Relaxed structures from a DFT study of interstitial O near the interface of amorphous Al2O3 on amorphous InGaZn4O7

They can include metastable forms and reference structures, such as a clean host or a free molecule. Learned potentials proposed many of the starting structures, and made any amorphous part.

A periodic cell (Al104Ga22In22O311Zn88, charge +2, net moment 2 μB), relaxed in HSE06:
547
Lattice="11 11 0 -11 11 0 0 0 25.5228" pbc="T T T"
Zn 3.566 4.387 0.042
Al -7.379 12.352 0.027
Al 3.642 12.339 0.068
O -5.495 14.837 0.149
Zn 3.608 15.402 0.069
Zn 0.571 1.364 0.188
O -2.434 7.768 0.152
Zn 0.586 12.355 0.208
O 5.567 14.946 0.188
O -2.437 18.761 0.176
Al -0.3 4.615 0.316
Al -0.31 15.582 0.327
Zn 2.234 6.997 0.372
Zn -0.482 7.932 0.391
Zn -5.911 8.638 0.367
Zn 5.095 8.668 0.447
Zn 2.234 17.965 0.351
Zn -0.473 18.891 0.437
Ga -4.35 11.507 0.479
Ga 6.649 11.513 0.516
O -3.997 9.737 0.565
O 7.01 9.743 0.596
In -3.427 5.827 0.672
In -3.396 16.82 0.691
O -7.799 8.834 0.767
O 3.196 8.857 0.773
O 3.006 5.623 1.413
O -4.981 7.208 1.413
O 6.031 7.208 1.446
Zn -2.372 13.298 1.402
Zn 8.636 13.303 1.419
O 3.003 16.62 1.429
O -7.046 12.866 1.684
O 3.991 12.862 1.715
O -0.552 1.563 1.822
O -0.557 12.562 1.83
O -3.211 3.984 2.069
O -0.112 4.497 2.096
O 0.871 7.619 2.066
In 7.757 8.45 2.134
In -3.248 8.463 2.103
O -4.116 12.368 2.086
O 6.888 12.371 2.118
O -3.224 14.99 2.054
O -0.135 15.483 2.111
O 0.869 18.588 2.075
In -5.28 14.189 2.258
In 5.743 14.207 2.288
Zn -6.527 6.53 2.378
Zn 4.468 6.523 2.383
O -2.336 6.598 2.539
Zn 1.373 5.715 2.565
Zn -8.641 8.894 2.612
Zn 2.358 8.918 2.624
Zn 1.368 16.694 2.573
O -2.308 17.59 2.556
Zn -0.27 10.914 2.829
Zn 10.724 10.903 2.802
O -1.462 9.372 2.952
O -9.315 10.686 3.027
O 1.689 10.704 3.042
Ga -7.942 11.958 3.039
O -1.459 20.359 2.96
Zn 0.348 2.813 3.142
Ga 3.068 11.968 3.067
Zn 0.344 13.808 3.161
O -6.112 15.873 3.303
O 4.884 15.885 3.318
Zn -0.501 7.706 3.518
Zn -0.504 18.686 3.523
In -2.056 4.84 3.637
O -7.204 7.912 3.618
O 3.8 7.922 3.612
O -4.041 9.571 3.643
In -2.052 15.823 3.647
O 6.963 9.575 3.656
O 2.189 2.455 3.785
O -6.576 11.007 3.806
O 4.42 11.016 3.849
Zn -4.662 11.629 3.827
O 2.191 13.463 3.795
Zn 6.329 11.641 3.86
O 1.966 5.474 4.434
Zn -5.735 8.966 4.434
Zn 5.273 8.962 4.449
O -5.455 13.524 4.362
O 5.553 13.54 4.378
O 1.951 16.462 4.452
In 3.444 3.87 4.622
Ga -2.356 9.995 4.604
Ga 8.653 9.999 4.612
In 3.443 14.875 4.637
O -0.781 3.411 4.674
O -0.776 14.413 4.692
Zn -5.242 5.736 4.85
O 0.937 8.387 4.841
O -0.726 11.156 4.807
O 10.279 11.157 4.788
Zn -5.234 16.727 4.835
O 0.944 19.373 4.825
O -1.029 6.318 5.011
O -1.038 17.315 5.046
Zn 2.621 7.319 5.076
Zn 2.622 18.299 5.08
Zn -9.973 10.324 5.207
O -3.415 5.028 5.282
Zn 1.011 10.328 5.261
O -3.415 16.016 5.281
O -3.336 11.405 5.362
O 7.677 11.414 5.369
O -4.643 7.386 5.572
O 6.36 7.372 5.573
In 0.392 4.846 5.725
Zn 4.281 11.516 5.724
Zn -6.696 11.552 5.668
O -2.066 8.625 5.803
In 0.384 15.846 5.763
O -2.066 19.628 5.816
Ga -2.87 6.86 5.913
Zn 9.419 12.553 5.92
Ga -2.868 17.858 5.937
Zn -1.581 12.528 5.957
O -8.551 11.281 6.146
O -6.353 15.641 6.074
O 4.644 15.645 6.091
O -5.997 9.746 6.205
O 5.04 9.744 6.217
O 2.431 11.27 6.211
In -4.541 14.227 6.175
In 6.451 14.232 6.19
In -0.233 7.94 6.577
In -0.226 18.951 6.563
O 1.812 3.612 6.668
O 1.805 14.613 6.703
O 3.254 7.718 6.85
Zn -4.394 10.782 6.898
Zn 6.624 10.786 6.905
O 3.257 18.689 6.858
Zn 1.534 1.691 6.979
O -5.6 12.458 7.021
O 5.393 12.458 7.047
Zn 1.521 12.688 7.05
O -2.801 13.469 7.144
O 8.198 13.468 7.145
Zn -5.635 8.126 7.236
Zn 5.358 8.12 7.237
Zn -8.099 9.614 7.314
O 0.558 6.167 7.421
O 0.772 9.496 7.434
Zn 2.841 9.604 7.409
O 0.818 20.499 7.384
O 0.532 17.193 7.461
O -0.278 1.493 7.566
O -0.292 12.479 7.617
O -2.273 6.871 7.734
O -2.304 17.877 7.77
Zn 4.674 5.112 7.961
Zn 4.672 16.123 7.978
Zn 2.326 6.8 8.242
O -4.761 15.027 8.188
O 6.241 15.033 8.203
Zn 2.309 17.829 8.27
O -4.242 9.593 8.41
O 6.76 9.595 8.415
Zn -1.285 2.861 8.536
Ga 1.963 3.843 8.522
O -5.395 6.744 8.547
Zn 0.072 21.826 8.534
O 5.591 6.741 8.553
Zn 0.054 10.82 8.636
Zn -6.763 12.192 8.555
Zn 4.235 12.209 8.592
Zn -1.304 13.873 8.554
Ga 1.966 14.865 8.553
Zn -3.689 5.608 8.832
Zn -4.014 13.358 8.798
Zn 6.998 13.358 8.795
Zn -3.714 16.607 8.847
O -7.127 10.296 8.88
O 3.834 10.32 8.941
O -8.429 13.134 8.883
O 2.564 13.154 8.934
Zn -0.755 5.715 8.959
Zn -0.803 16.758 8.995
O 3.112 5.122 9.12
In -2.664 8.485 9.121
O 3.109 16.159 9.144
In 8.304 8.479 9.186
O 0.399 4.008 9.434
O -2.209 4.444 9.357
O 0.383 15.049 9.425
O -2.232 15.46 9.381
O 9.56 10.097 9.625
O -1.49 10.1 9.673
O 2.345 7.728 9.874
O -5.324 12.374 9.925
O 5.707 12.387 9.945
O 2.197 18.781 9.897
Zn 5.653 10.198 10.028
Zn -5.286 10.218 10.054
O -2.447 13.019 10.072
O 8.595 13.007 10.079
O -9.777 10.977 10.163
O -0.555 7.113 10.281
O 1.163 10.957 10.26
O -3.452 7.079 10.416
Zn -5.444 7.25 10.41
Zn 5.497 7.256 10.412
O -0.692 18.127 10.409
O -3.503 18.079 10.475
In -8.121 9.606 10.602
In 2.828 9.607 10.699
Ga 8.563 11.308 10.716
Ga -2.435 11.341 10.793
In -8.837 12.704 10.956
In 2.13 12.683 10.999
Ga -2.566 3.656 11.11
Ga 1.082 7.242 11.08
Ga -2.587 14.631 11.124
Ga 0.985 18.261 11.138
Zn 3.443 5.084 11.204
O -6.256 8.817 11.209
O 4.734 8.831 11.243
O 7.226 10.228 11.212
Zn 3.462 16.105 11.239
O -3.828 10.361 11.344
Zn -0.096 21.077 11.253
Zn 0.378 4.357 11.411
Zn -0.224 9.941 11.391
Ga -5.61 13.411 11.4
Ga 5.407 13.459 11.395
O -4.408 14.821 11.359
O 6.621 14.867 11.366
Zn 0.409 15.377 11.381
O -7.304 14.158 11.511
O 3.713 14.182 11.541
Zn -2.019 6.951 11.738
O -7.562 11.273 11.791
O 3.455 11.311 11.838
O -1.416 4.916 11.866
O 4.905 6.107 11.949
O -1.392 15.841 11.883
Zn -2.143 17.859 11.852
O -6.057 6.132 11.957
O 0.632 2.548 12.098
O 1.682 5.737 12.064
O 1.187 8.795 12.06
O 1.683 16.77 12.063
O 0.959 19.793 12.132
O 9.676 11.198 12.192
O -1.225 11.392 12.154
O 0.711 13.645 12.179
O -1.602 8.645 12.668
Zn -4.518 5.288 12.769
Zn -4.621 16.191 12.774
O -2.52 2.564 12.878
O -2.554 13.576 12.935
Ga -0.856 1.793 13.04
Zn -6.3 7.849 12.966
Zn 4.705 7.823 12.973
Zn -3.264 9.588 13.017
Zn 7.648 9.688 12.973
O -5.425 12.577 13.146
O 5.63 12.603 13.125
Ga -0.822 12.912 13.13
Al -6.965 11.514 13.402
Al 4.086 11.552 13.434
O -2.036 19.314 13.398
O -3.001 6.239 13.615
O -3.056 17.012 13.602
Zn 0.013 8.583 13.708
Zn -1.333 5.288 13.814
Zn -1.345 16.126 13.825
Zn -0.136 19.559 13.758
O 2.992 7.533 13.89
O 2.973 18.541 13.866
Al 2.005 6.061 14.027
Zn 4.305 14.278 14.02
Al 1.993 17.069 14.023
O -4.668 8.35 14.063
O 6.279 8.359 14.064
Ga -3.908 13.332 14.142
Ga 7.122 13.384 14.112
Zn -6.756 14.204 14.056
Zn 1.45 2.716 14.16
O -7.939 12.653 14.206
Zn 1.534 13.7 14.17
O 2.722 15.441 14.232
O 2.701 4.424 14.25
O 0.247 6.689 14.284
O -6.834 9.974 14.314
O 3.182 12.699 14.304
O -4.857 14.967 14.341
O 6.205 15.044 14.316
O 0.211 17.624 14.281
O 0.07 1.227 14.45
O -0.369 3.813 14.42
O 4.186 10.017 14.366
O 0.228 12.18 14.384
O -0.477 14.64 14.532
O -3.828 10.676 14.615
O 7.18 10.684 14.586
Al -3.286 18.432 14.674
O 1.177 20.61 14.849
Al -8.201 8.914 14.946
Al 2.836 8.927 14.942
O 1.213 9.621 14.892
Al -3.463 7.328 14.951
Al -5.267 9.762 15.207
Al 5.771 9.778 15.224
Al -10.702 10.964 15.57
Al 0.352 11.008 15.593
O -2.058 7.918 15.847
O -3.148 12.902 15.839
O 7.832 12.877 15.768
O 9.653 10.281 15.926
O 4.349 5.659 15.99
O 1.869 6.024 16.045
O -1.307 10.48 16.036
Al -2.923 11.174 16.006
Al 8.108 11.156 15.982
Al -5.103 15.778 15.988
Al 5.911 15.766 16.034
O 4.363 16.692 16.007
O 1.87 16.997 16.029
O -4.182 17.423 16.027
Al -0.227 3.83 16.135
Al 0.243 6.721 16.097
O -6.46 14.208 16.145
O 4.63 14.258 16.135
Al 3.004 15.431 16.132
Al 0.245 17.654 16.095
O -2.072 18.601 16.126
Al 2.991 4.381 16.157
O -4.171 6.363 16.221
Al -0.219 14.765 16.249
O 1.489 3.257 16.286
O 1.534 14.268 16.282
O -5.761 11.17 16.514
O 5.405 11.197 16.535
O -0.893 5.476 16.612
O -7.873 8.416 16.592
O 3.154 8.405 16.585
O -0.906 16.411 16.605
O -4.883 8.83 16.655
O 6.348 8.95 16.674
O -3.503 15.285 16.936
Al -2.674 16.904 16.949
O -3.581 4.16 16.952
Al -1.303 8.978 16.974
Al -1.292 19.904 17.032
O 0.301 8.216 17.089
O -10.194 11.537 17.073
O 0.886 11.611 17.084
Al -6.187 12.777 17.122
Al 4.944 12.812 17.071
O 0.31 19.147 17.083
O -1.138 2.915 17.254
Al 3.399 6.511 17.301
Al 3.487 17.461 17.405
Al 1.561 1.982 17.529
Al -2.472 5.401 17.53
Al 1.801 12.981 17.465
Al 8.008 13.552 17.508
Al -2.95 13.675 17.525
O -1.025 13.91 17.506
Al 6.325 7.536 17.737
O -3.44 10.798 17.668
O 7.779 11.014 17.738
Al -4.635 7.428 17.765
Al 1.912 8.679 17.838
Al 1.894 19.622 17.845
O 3.081 4.723 17.944
Al -5.123 10.162 17.91
O -7.767 12.519 17.931
O 3.42 12.48 17.88
O 3.088 15.682 17.933
Al 6.122 10.289 17.97
O 6.231 13.346 18.202
O -4.816 13.393 18.16
O 4.919 6.655 18.336
O -5.998 6.511 18.432
O -3.33 17.591 18.48
O -3.245 6.626 18.566
O 2.348 7.189 18.598
O 2.394 18.161 18.632
O -1.536 9.441 18.687
O -1.505 20.442 18.697
O 2.27 10.085 18.797
O 1.07 2.936 18.932
O -8.844 10.011 18.852
O 6.027 8.846 19.047
O -2.244 12.71 19
O 1.327 13.715 18.986
Al -0.814 3.107 19.113
O -1.839 4.606 19.09
O -5.106 8.795 19.06
Al -2.405 10.977 19.109
O 8.81 12.911 19.09
Al -7.745 11.333 19.243
Al 3.416 11.363 19.247
Al -0.432 13.17 19.189
O -1.112 15.989 19.171
O -5.982 11.134 19.287
Al 8.968 11.157 19.255
O 5.162 11.137 19.355
Al 2.446 4.162 19.463
Al 2.588 15.117 19.5
Al -5.332 14.092 19.676
Al 5.82 14.081 19.729
O -2.086 15.503 19.671
Al 5.012 5.914 19.911
O -4.7 15.716 19.97
O -4.517 4.693 20.061
O 1.09 5.297 20.064
Al -2.815 5.657 20.143
Al -5.794 5.912 20.076
Al -0.96 8.533 20.072
O 0.77 8.503 20.15
O -0.152 11.47 20.1
O -7.111 14.094 20.096
O 4.024 14.074 20.11
O 1.191 16.191 20.085
Al -1.039 19.538 20.112
O 0.681 19.351 20.18
Al 2.022 6.947 20.309
Al 1.225 10.245 20.337
O 10.672 11.236 20.292
Al -3.398 17.082 20.311
Al 2.034 17.902 20.342
O -1.646 7.031 20.456
Al 5.127 8.618 20.538
Al -9.834 10.097 20.459
O -1.95 18.141 20.47
O 3.489 5.571 20.608
Al -5.994 8.618 20.573
O -3.355 10.739 20.559
O 7.801 10.799 20.583
O 3.593 16.549 20.642
Al -4.989 11.334 20.84
O -8.577 11.395 20.796
O 2.552 11.4 20.795
O 3.409 8.283 20.925
Al 6.154 11.329 20.904
O -0.373 13.853 20.922
O -0.484 3.039 20.953
O 6.018 7.039 20.964
O -7.718 8.311 20.971
O -5.124 13.067 21.097
O -5.147 7.152 21.181
O 5.983 13.064 21.165
Al 0.546 4.375 21.43
Al 0.609 15.222 21.413
O -1.465 9.27 21.605
Al -0.253 1.437 21.672
O 5.371 9.921 21.678
O -5.753 9.974 21.654
O -1.447 20.206 21.714
Al -0.157 12.275 21.799
Al -6.755 13.629 21.834
Al 4.336 13.633 21.858
O 2.166 3.774 22.036
O -2.615 5.578 22.013
O 1.851 6.677 22.114
O 2.243 14.728 22.062
O -2.75 16.653 22.092
O 1.842 17.609 22.136
Al -1.963 7.308 22.179
Al -2.66 10.467 22.222
Al -2 18.344 22.244
O 0.803 10.33 22.279
Al 8.435 10.505 22.265
O -10.035 10.048 22.381
Al 3.283 5.317 22.485
O -1.766 12.085 22.495
O 9.246 12.143 22.548
Al 3.3 16.323 22.51
Al -8.653 11.312 22.588
Al 2.402 11.363 22.578
Al -8.029 8.055 22.746
Al 3.029 8.056 22.702
O -7.043 12.146 22.753
O 4.035 12.14 22.768
O -6.285 15.077 22.798
O 4.75 15.087 22.828
O 1.072 1.617 22.925
O -0.254 15.792 22.877
O -0.218 4.864 22.957
O 4.282 6.817 23.034
O -3.362 7.983 22.959
O 7.587 8.003 23.022
O -4.185 11.335 22.977
O 6.852 11.321 23.003
O 1.152 12.652 23.017
Al -5.016 7.227 23.066
O -6.78 6.825 23.154
Al 5.996 7.219 23.209
O -0.533 7.553 23.221
Al -2.045 4.617 23.343
Al -0.413 9.374 23.331
Al -2.066 15.612 23.312
O -0.569 18.476 23.275
O 3.216 9.859 23.414
Al -5.942 10.559 23.385
Al 5.086 10.558 23.389
O -3.445 14.383 23.364
O 7.571 14.404 23.401
Al -0.368 20.301 23.397
O -7.736 9.839 23.487
Al -3.093 12.659 23.522
Al 0.84 6.394 23.632
Al 7.901 12.684 23.551
Al 0.817 17.332 23.63
Al 1.65 3.272 23.761
Al 1.717 14.27 23.81
O -2.059 9.957 23.885
O 8.98 9.957 23.933
Al -4.963 15.199 24.003
Al 6.068 15.248 24.012
O 2.303 5.114 24.063
O -5.235 8.865 24.082
O 5.71 8.856 24.141
O 2.289 16.081 24.087
O -4.425 5.908 24.191
O 2.004 7.87 24.191
O 1.932 18.859 24.205
O -4.488 16.869 24.279
Al -3.309 8.89 24.548
Al 7.71 8.924 24.598
O -7.987 13.74 24.749
O 3.089 13.744 24.788
O 0.321 9.548 25.011
Al -8.875 9.566 25.001
Al 2.136 9.576 24.984
O 0.395 3.188 25.076
O -1.917 4.77 25.121
O -5.953 11.412 25.071
O 5.053 11.389 25.093
O 0.436 14.179 25.107
O -1.92 15.741 25.099
O 0.308 20.52 25.096
O -2.981 12.485 25.247
O 8.003 12.494 25.273
O 0.355 6.184 25.388
O 0.344 17.14 25.395
O -8.825 11.325 25.475
O 2.198 11.321 25.503
